Relaxed point defects in Cd4TeSe3 (Pmm2)

Each is one defect in a periodic cell, named by the atoms that it adds and removes. Nearby atoms may have rearranged, and its site needn't be the most stable one. Unless it was free, the lattice is the bulk crystal's, which may come from another functional.

Sn in place of one Se atom (Cd24Se17SnTe6, charge -2), relaxed in r2SCAN+rVV10:
48
Lattice="0 8.7857 -6.1869 0 8.7857 6.1869 13.1736 0 0" pbc="T T T"
Te 2.23 8.803 -4.559
Te 6.579 8.818 -4.577
Te 10.922 8.785 -4.58
Cd 6.594 6.548 -2.961
Cd 10.983 6.575 -2.861
Cd 6.598 11.063 -2.884
Cd 11.024 11.105 -2.932
Cd 2.167 11.15 -2.931
Cd 2.197 6.591 -2.843
Se 0 2.266 -1.431
Se 4.391 2.259 -1.418
Se 8.779 2.264 -1.42
Se 13.171 6.458 -1.38
Se 4.443 6.607 -1.415
Se 8.743 6.605 -1.417
Sn 0.008 11.057 -1.391
Se 4.425 11.053 -1.43
Se 8.764 11.057 -1.426
Se 4.421 15.217 -1.419
Se 8.737 15.208 -1.424
Se -0.001 15.291 -1.335
Cd 4.332 8.846 0.014
Cd 8.825 8.846 0.015
Cd 13.145 8.776 -0.028
Cd 4.425 4.439 0.106
Cd 8.76 4.443 0.11
Cd 13.17 4.351 0.206
Cd 4.368 13.12 0.222
Cd 8.799 13.121 0.23
Cd 0.021 13.1 0.3
Se 6.589 4.349 1.63
Se 2.264 4.44 1.571
Se 10.913 4.417 1.584
Te 6.578 8.781 1.702
Se 6.584 13.178 1.703
Te 2.187 8.704 1.779
Te 10.96 8.692 1.799
Se 10.927 13.245 1.778
Se 2.26 13.258 1.798
Cd 6.577 6.437 3.232
Cd 2.192 11.07 3.25
Cd 2.165 6.395 3.346
Cd 6.586 11.076 3.296
Cd 10.981 11.073 3.252
Cd 11.001 6.374 3.355
Cd 4.367 8.726 6.081
Cd 8.777 8.723 6.063
Cd 13.172 8.793 6.134

Sn in place of one Se atom (Cd48Se35SnTe12, atomic moments summing to 1.1 μB), relaxed in r2SCAN+rVV10:
96
Lattice="0 8.7857 -12.3738 0 -8.7857 -12.3738 -13.1736 8.7857 0" pbc="T T T"
Se -6.6 4.391 -23.08
Cd -6.675 2.295 -21.476
Cd -2.39 2.489 -21.469
Cd -10.96 6.4 -21.481
Cd -6.584 6.479 -21.463
Sn -0.012 2.189 -19.962
Se -13.162 6.294 -20.016
Se -8.785 6.492 -19.968
Se -4.508 2.285 -19.933
Cd -12.984 8.548 -18.713
Cd -4.337 -0.009 -18.595
Cd -8.78 8.739 -18.562
Cd -8.811 4.38 -18.357
Cd -0.161 4.49 -18.435
Cd -0.013 -4.509 -18.306
Cd -4.42 4.415 -18.34
Te -2.076 -0.007 -16.962
Te -6.568 0.004 -16.904
Se -6.622 4.402 -16.867
Te -6.556 8.755 -16.876
Se -10.986 4.356 -16.847
Se -2.262 4.443 -16.819
Te -10.939 8.706 -16.812
Cd -2.181 -2.261 -15.302
Cd -10.964 2.253 -15.253
Cd -6.592 2.292 -15.289
Cd -2.18 2.269 -15.323
Cd -11.004 11.082 -15.333
Cd -6.587 11.053 -15.293
Cd -10.961 6.421 -15.207
Cd -6.582 6.485 -15.249
Cd -2.224 6.527 -15.211
Se -0.003 -6.53 -13.779
Se -0.011 -2.306 -13.766
Se -4.407 -2.242 -13.844
Se -8.768 2.253 -13.767
Se -4.382 2.261 -13.817
Se -0.001 2.255 -13.8
Se -0.002 6.513 -13.763
Se -8.8 11.033 -13.829
Se -8.762 6.472 -13.736
Se -4.409 6.542 -13.72
Cd -8.747 -0.06 -12.488
Cd -4.406 0.001 -12.433
Cd -13.165 8.771 -12.434
Cd -8.788 8.783 -12.436
Cd -4.365 8.807 -12.347
Cd -4.443 -4.352 -12.249
Cd -13.164 4.358 -12.16
Cd -4.386 4.363 -12.196
Cd -0.007 4.369 -12.193
Cd -8.777 13.141 -12.21
Cd -8.777 4.357 -12.136
Se -2.243 -4.297 -10.767
Te -10.94 -0.122 -10.751
Te -6.593 -0.021 -10.698
Te -2.201 0.029 -10.728
Se -10.981 4.307 -10.657
Se -6.567 4.365 -10.677
Se -2.199 4.417 -10.709
Te -10.975 8.725 -10.703
Te -6.606 8.78 -10.681
Se -10.969 13.111 -10.735
Te -2.174 8.875 -10.602
Cd -2.191 -2.242 -9.106
Cd -10.794 2.128 -9.14
Cd -6.522 2.265 -9.089
Cd -2.186 2.316 -9.122
Cd -10.972 6.431 -9.092
Cd -6.586 6.477 -9.09
Cd -2.203 6.513 -9.093
Cd -10.995 11.026 -9.122
Se -4.381 -2.278 -7.605
Se -0.001 -2.178 -7.626
Se -8.704 2.226 -7.556
Se -0.003 2.246 -7.621
Se -4.348 2.251 -7.586
Se -8.782 6.483 -7.599
Se -4.393 6.508 -7.595
Se -8.837 11.045 -7.585
Cd -4.354 -0.02 -6.222
Cd -13.149 8.823 -6.205
Cd -8.769 8.76 -6.243
Cd -8.843 4.376 -5.981
Cd -4.4 4.383 -6.002
Se -11.069 4.384 -4.562
Te -2.176 0.007 -4.478
Se -6.609 4.353 -4.538
Se -2.221 4.392 -4.489
Te -10.946 8.758 -4.489
Cd -6.594 6.471 -2.975
Cd -2.212 2.302 -2.884
Cd -10.999 6.444 -2.915
Se -8.773 6.458 -1.461
Se -4.406 2.262 -1.395
Cd -0.023 -0.001 -0.023

Sn in place of one Se atom (Cd48Se35SnTe12, charge -1, atomic moments summing to 0.6 μB), relaxed in r2SCAN+rVV10:
96
Lattice="0 8.7857 -12.3738 0 -8.7857 -12.3738 -13.1736 8.7857 0" pbc="T T T"
Cd -13.171 8.795 -24.683
Se -6.61 4.39 -23.052
Cd -6.705 2.285 -21.467
Cd -10.968 6.505 -21.494
Cd -6.583 6.485 -21.437
Cd -2.355 2.321 -21.268
Se -0.001 -2.489 -20.03
Se -8.79 6.515 -19.959
Sn -13.163 11.023 -19.96
Se -4.591 2.258 -19.891
Cd -0.013 -0.193 -18.789
Cd -4.356 -0.017 -18.555
Cd -8.82 8.779 -18.563
Cd -8.797 4.398 -18.356
Cd -13.17 4.309 -18.296
Cd -4.369 4.39 -18.33
Te -2.132 -0.055 -16.883
Te -6.592 -0.018 -16.874
Se -6.598 4.39 -16.878
Se -2.178 4.429 -16.862
Te -11.048 8.738 -16.893
Te -6.581 8.771 -16.877
Se -10.971 4.38 -16.833
Cd -6.583 -2.306 -15.273
Cd -6.584 2.286 -15.288
Cd -2.171 2.278 -15.344
Cd -6.582 6.483 -15.279
Cd -10.994 11.069 -15.347
Cd -6.581 11.071 -15.288
Cd -2.19 -2.304 -15.232
Cd -10.971 2.286 -15.222
Cd -10.979 6.491 -15.24
Cd -2.19 6.488 -15.229
Se -4.401 -2.282 -13.767
Se -8.755 2.264 -13.76
Se -4.369 2.256 -13.82
Se -8.766 6.511 -13.775
Se -4.404 6.504 -13.767
Se -13.169 11.044 -13.805
Se -8.797 11.044 -13.82
Se -13.17 2.259 -13.732
Se -13.169 6.469 -13.733
Se -13.169 15.327 -13.732
Cd -8.779 -0.016 -12.398
Cd -4.383 0.003 -12.426
Cd -13.17 8.778 -12.43
Cd -8.783 8.792 -12.425
Cd -4.388 8.767 -12.396
Cd -4.403 -4.396 -12.159
Cd -8.761 4.398 -12.169
Cd -4.38 4.362 -12.198
Cd -8.786 13.147 -12.193
Cd -13.168 13.158 -12.196
Cd -13.17 4.358 -12.088
Se -2.233 -4.442 -10.669
Te -6.567 -0.013 -10.68
Te -2.192 -0.02 -10.701
Se -10.93 4.355 -10.676
Se -6.557 4.394 -10.684
Se -2.193 4.376 -10.712
Te -10.977 8.774 -10.699
Te -6.6 8.774 -10.678
Se -10.975 13.168 -10.708
Te -10.932 0.058 -10.641
Te -2.238 8.839 -10.642
Cd -2.19 -2.331 -9.106
Cd -6.454 2.288 -9.103
Cd -2.157 2.279 -9.114
Cd -10.978 6.463 -9.108
Cd -6.585 6.485 -9.064
Cd -2.205 6.497 -9.125
Cd -11.003 11.072 -9.109
Cd -10.806 2.336 -8.903
Se -4.375 -2.29 -7.588
Se -4.303 2.259 -7.568
Se -8.792 6.5 -7.588
Se -4.378 6.511 -7.585
Se -13.17 6.638 -7.629
Se -13.169 11.045 -7.592
Se -8.859 11.046 -7.562
Se -8.569 2.265 -7.527
Cd -4.373 -0.022 -6.217
Cd 0.001 0.041 -6.188
Cd -8.801 8.764 -6.213
Cd 0 -4.289 -6.085
Cd -8.795 4.392 -5.96
Cd -4.368 4.392 -5.983
Te -2.195 -0.005 -4.463
Se -10.988 4.432 -4.494
Se -6.567 4.391 -4.505
Se -2.196 4.376 -4.459
Te -10.977 8.783 -4.46
Cd -10.973 6.486 -2.857
Cd -2.195 2.282 -2.848
Se -4.411 2.261 -1.384
Se -8.763 6.503 -1.39

Cu in place of one Cd atom (Cd23CuSe18Te6, charge +1, atomic moments summing to 1.4 μB), relaxed in r2SCAN+rVV10:
48
Lattice="0 8.7857 -6.1869 0 8.7857 6.1869 13.1736 0 0" pbc="T T T"
Te 2.181 8.733 -4.456
Te 6.581 8.767 -4.513
Te 10.997 8.758 -4.47
Cd 2.147 11.117 -2.97
Cd 11.013 11.142 -2.983
Cd 6.599 6.485 -2.885
Cd 6.575 11.087 -2.919
Cd 2.169 6.433 -2.82
Cd 11.03 6.465 -2.831
Se 4.35 11.082 -1.455
Se 8.811 11.092 -1.464
Se 4.36 15.27 -1.456
Se 4.372 2.252 -1.391
Se 8.782 2.272 -1.381
Se 4.399 6.517 -1.381
Se 8.8 6.539 -1.383
Se 13.162 11.047 -1.412
Se 0.005 15.314 -1.411
Se 8.814 15.28 -1.444
Se 0.001 2.418 -1.25
Se 0.007 6.375 -1.237
Cd 4.366 8.817 -0.06
Cd 8.804 8.837 -0.057
Cd 13.155 8.756 -0.045
Cd 4.34 4.38 0.221
Cd 8.828 4.405 0.226
Cu 13.171 4.395 0.172
Cd -0.001 13.183 0.199
Cd 4.383 13.176 0.204
Cd 8.788 13.177 0.204
Se 2.02 4.386 1.52
Se 11.149 4.421 1.524
Se 6.584 4.395 1.655
Te 2.183 8.811 1.711
Te 6.589 8.806 1.673
Te 10.984 8.836 1.732
Se 2.186 13.168 1.701
Se 6.586 13.177 1.686
Se 10.986 13.187 1.704
Cd 2.156 6.434 3.21
Cd 11.013 6.452 3.224
Cd 6.593 6.485 3.271
Cd 2.136 11.093 3.347
Cd 6.579 11.085 3.306
Cd 11.015 11.127 3.365
Cd 4.365 8.743 6.124
Cd 0.012 8.823 6.125
Cd 8.8 8.757 6.13

Cu in place of one Cd atom (Cd23CuSe18Te6, atomic moments summing to 0.8 μB), relaxed in r2SCAN+rVV10:
48
Lattice="0 8.7857 -6.1869 0 8.7857 6.1869 13.1736 0 0" pbc="T T T"
Te 2.182 8.735 -4.461
Te 11.008 8.746 -4.46
Te 6.592 8.771 -4.513
Cd 2.156 11.126 -2.99
Cd 11.023 11.137 -2.988
Cd 6.596 6.491 -2.882
Cd 6.591 11.082 -2.912
Cd 2.156 6.448 -2.811
Cd 11.028 6.462 -2.813
Se 4.356 11.084 -1.458
Se 8.825 11.092 -1.454
Se 4.387 2.256 -1.383
Se 8.791 2.267 -1.382
Se 4.397 6.525 -1.382
Se 8.792 6.534 -1.376
Se 0.003 11.059 -1.417
Se 0.002 15.304 -1.416
Se 4.355 15.277 -1.449
Se 8.816 15.285 -1.442
Se 0.006 2.391 -1.238
Se 0.008 6.396 -1.224
Cd 4.365 8.823 -0.042
Cd 8.811 8.835 -0.039
Cd 13.172 8.772 -0.035
Cu 0.001 4.392 0.161
Cd 4.353 4.388 0.222
Cd 8.828 4.397 0.228
Cd 0.004 13.182 0.202
Cd 4.384 13.177 0.201
Cd 8.796 13.183 0.206
Se 2.034 4.4 1.512
Se 11.143 4.409 1.52
Se 6.589 4.399 1.668
Te 2.184 8.824 1.716
Te 6.589 8.808 1.666
Te 10.993 8.833 1.721
Se 2.19 13.172 1.712
Se 6.589 13.177 1.689
Se 10.992 13.181 1.715
Cd 2.157 6.442 3.202
Cd 11.012 6.449 3.209
Cd 6.588 6.499 3.277
Cd 6.589 11.077 3.31
Cd 2.146 11.095 3.367
Cd 11.035 11.106 3.373
Cd 0.009 8.804 6.14
Cd 4.371 8.747 6.153
Cd 8.815 8.758 6.155

Cu in place of one Cd atom (Cd23CuSe18Te6, charge +3), loosely relaxed in r2SCAN+rVV10:
48
Lattice="0 8.7857 -6.1869 0 8.7857 6.1869 13.1736 0 0" pbc="T T T"
Te 10.867 8.614 -4.516
Te 6.552 8.775 -4.451
Te 1.713 9.235 -3.886
Cd 10.95 10.953 -2.999
Cd 6.571 6.412 -2.919
Cd 6.623 11.103 -2.869
Cu 2.607 11.472 -2.863
Cd 10.884 6.339 -2.845
Cd 2.214 6.556 -2.744
Se 0.373 10.554 -2.028
Se 4.33 2.364 -1.451
Se 8.773 2.276 -1.413
Se 13.149 2.302 -1.4
Se 13.118 6.341 -1.408
Se 4.429 6.536 -1.355
Se 8.726 6.475 -1.367
Se 4.379 11.034 -1.439
Se 8.839 11.009 -1.412
Se 4.376 15.309 -1.398
Se 8.778 15.3 -1.441
Se 0.043 15.428 -1.424
Cd 0.026 8.63 -0.147
Cd 13.072 0.099 -0.035
Cd 4.435 8.81 -0.019
Cd 8.762 8.756 -0.036
Cd 8.783 13.173 0.124
Cd 8.809 4.361 0.241
Cd 4.388 13.163 0.175
Cd 13.169 4.329 0.309
Cd 4.391 4.412 0.255
Cd 0.01 13.743 0.535
Te 2.181 8.821 1.639
Te 11.044 8.779 1.618
Se 10.951 13.09 1.648
Se 6.595 13.164 1.613
Se 2.214 4.341 1.749
Se 6.597 4.366 1.686
Te 6.598 8.801 1.738
Se 2.253 13.304 1.737
Se 10.986 4.361 1.759
Cd 2.234 6.528 3.244
Cd 2.117 11.108 3.244
Cd 6.582 6.455 3.263
Cd 10.969 6.513 3.277
Cd 10.959 11.012 3.286
Cd 6.578 11.136 3.279
Cd 4.758 8.865 5.831
Cd 8.693 8.78 6.067

Cu in place of one Cd atom (Cd23CuSe18Te6, charge +2, atomic moments summing to 0.7 μB), loosely relaxed in r2SCAN+rVV10:
48
Lattice="0 8.7857 -6.1869 0 8.7857 6.1869 13.1736 0 0" pbc="T T T"
Te 10.85 8.599 -4.544
Te 6.491 8.789 -4.438
Te 1.796 9.186 -3.926
Cd 10.961 10.929 -3.042
Cd 6.563 6.43 -2.904
Cd 6.635 11.116 -2.858
Cu 2.602 11.463 -2.851
Cd 10.879 6.356 -2.84
Cd 2.204 6.532 -2.746
Se 0.409 10.498 -2.09
Se 4.335 2.38 -1.457
Se 8.771 2.277 -1.403
Se 13.159 2.273 -1.386
Se 13.113 6.327 -1.406
Se 8.718 6.493 -1.364
Se 8.867 11.016 -1.423
Se 4.398 11.06 -1.429
Se 4.365 15.327 -1.4
Se 8.762 15.31 -1.443
Se 0.033 15.411 -1.426
Se 4.416 6.537 -1.35
Cd 0.052 8.625 -0.151
Cd 13.096 0.069 0.008
Cd 4.427 8.824 -0.019
Cd 8.777 8.773 -0.016
Cd 8.783 13.176 0.119
Cd 8.811 4.375 0.235
Cd 4.403 13.176 0.173
Cd 0.005 4.31 0.309
Cd 4.393 4.421 0.263
Cd 13.165 13.736 0.541
Te 2.185 8.822 1.638
Te 11.056 8.785 1.602
Se 6.602 13.183 1.625
Se 6.602 4.378 1.691
Te 6.596 8.818 1.721
Se 10.94 13.084 1.669
Se 2.247 13.286 1.725
Se 2.217 4.339 1.753
Se 10.987 4.367 1.759
Cd 2.221 6.524 3.234
Cd 2.118 11.101 3.247
Cd 6.572 6.483 3.253
Cd 10.956 6.531 3.273
Cd 10.969 10.991 3.305
Cd 6.59 11.136 3.273
Cd 4.708 8.88 5.849
Cd 8.647 8.782 6.101

Cu in place of one Cd atom (Cd47CuSe36Te12, charge -1), relaxed in r2SCAN+rVV10:
96
Lattice="0 8.7857 -12.3738 0 -8.7857 -12.3738 -13.1736 8.7857 0" pbc="T T T"
Se -6.587 4.392 -23.061
Cd -2.186 2.212 -21.517
Cd -6.576 2.29 -21.455
Cd -6.598 6.494 -21.455
Cd -10.989 6.572 -21.517
Se -0.001 -2.27 -19.973
Se -4.369 2.27 -19.972
Se 0 2.269 -19.973
Se -8.805 6.515 -19.972
Cd -4.382 -0.001 -18.6
Cd -0.001 -0.001 -18.604
Cd -8.793 8.785 -18.601
Cd -0.001 -4.382 -18.364
Cd -8.801 4.396 -18.36
Cd -4.373 4.389 -18.359
Cd 0 4.38 -18.363
Te -6.581 -0.001 -16.876
Te -2.191 -0.001 -16.856
Se -10.989 4.366 -16.855
Se -6.587 4.392 -16.886
Se -2.186 4.418 -16.854
Te -10.984 8.785 -16.856
Te -6.593 8.785 -16.876
Cd -6.605 -2.298 -15.269
Cd -2.191 -2.308 -15.266
Cd -6.604 2.296 -15.27
Cd -2.19 2.306 -15.266
Cd -10.984 6.477 -15.266
Cd -6.57 6.488 -15.27
Cd -10.984 11.092 -15.265
Cd -6.57 11.082 -15.269
Cd -11.061 2.277 -15.21
Cd -2.114 6.507 -15.209
Se -4.399 -2.276 -13.777
Se -0.001 -2.3 -13.757
Se -8.796 2.262 -13.782
Se -4.398 2.274 -13.778
Se -0.001 2.299 -13.757
Se -8.776 6.51 -13.778
Se -4.379 6.522 -13.782
Se -8.776 11.06 -13.777
Se 0.001 -6.701 -13.654
Se -0.002 6.699 -13.653
Cd -8.877 0 -12.37
Cd -4.414 0 -12.406
Cd -0.001 -0.001 -12.419
Cd -8.761 8.784 -12.406
Cd -4.299 8.785 -12.37
Cd 0 -4.491 -12.211
Cd -4.383 -4.407 -12.174
Cd -8.792 4.378 -12.175
Cd -4.383 4.406 -12.175
Cd -0.002 4.49 -12.21
Cd -8.792 13.191 -12.174
Te -11.17 0 -10.813
Te -2.006 8.785 -10.815
Se -2.189 -4.409 -10.688
Te -6.622 0 -10.691
Te -2.203 -0.002 -10.688
Se -10.985 4.377 -10.687
Se -6.588 4.392 -10.689
Se -2.19 4.407 -10.687
Te -10.972 8.784 -10.688
Te -6.553 8.784 -10.691
Se -10.986 13.193 -10.687
Cd -2.194 -2.311 -9.094
Cd -10.988 2.213 -9.142
Cd -6.598 2.291 -9.081
Cd -2.194 2.308 -9.094
Cd -10.98 6.475 -9.094
Cd -6.577 6.493 -9.081
Cd -2.187 6.572 -9.143
Cd -10.98 11.094 -9.095
Se -4.393 -2.272 -7.593
Se -0.001 -2.272 -7.59
Se -8.805 2.27 -7.597
Se -4.393 2.271 -7.593
Se 0 2.27 -7.59
Se -8.782 6.513 -7.593
Se -4.37 6.514 -7.597
Se -8.782 11.056 -7.593
Cd -4.378 0 -6.214
Cd 0 -0.001 -6.208
Cd -8.797 8.785 -6.214
Cd -8.801 4.389 -5.984
Cd -4.374 4.396 -5.985
Te -2.193 0 -4.482
Se -10.989 4.418 -4.479
Se -6.587 4.392 -4.511
Se -2.186 4.366 -4.479
Te -10.981 8.783 -4.482
Cd -2.113 2.278 -2.832
Cd -11.063 6.505 -2.831
Se -4.378 2.263 -1.407
Se -8.797 6.521 -1.407
Cu -0.001 0 -0.044
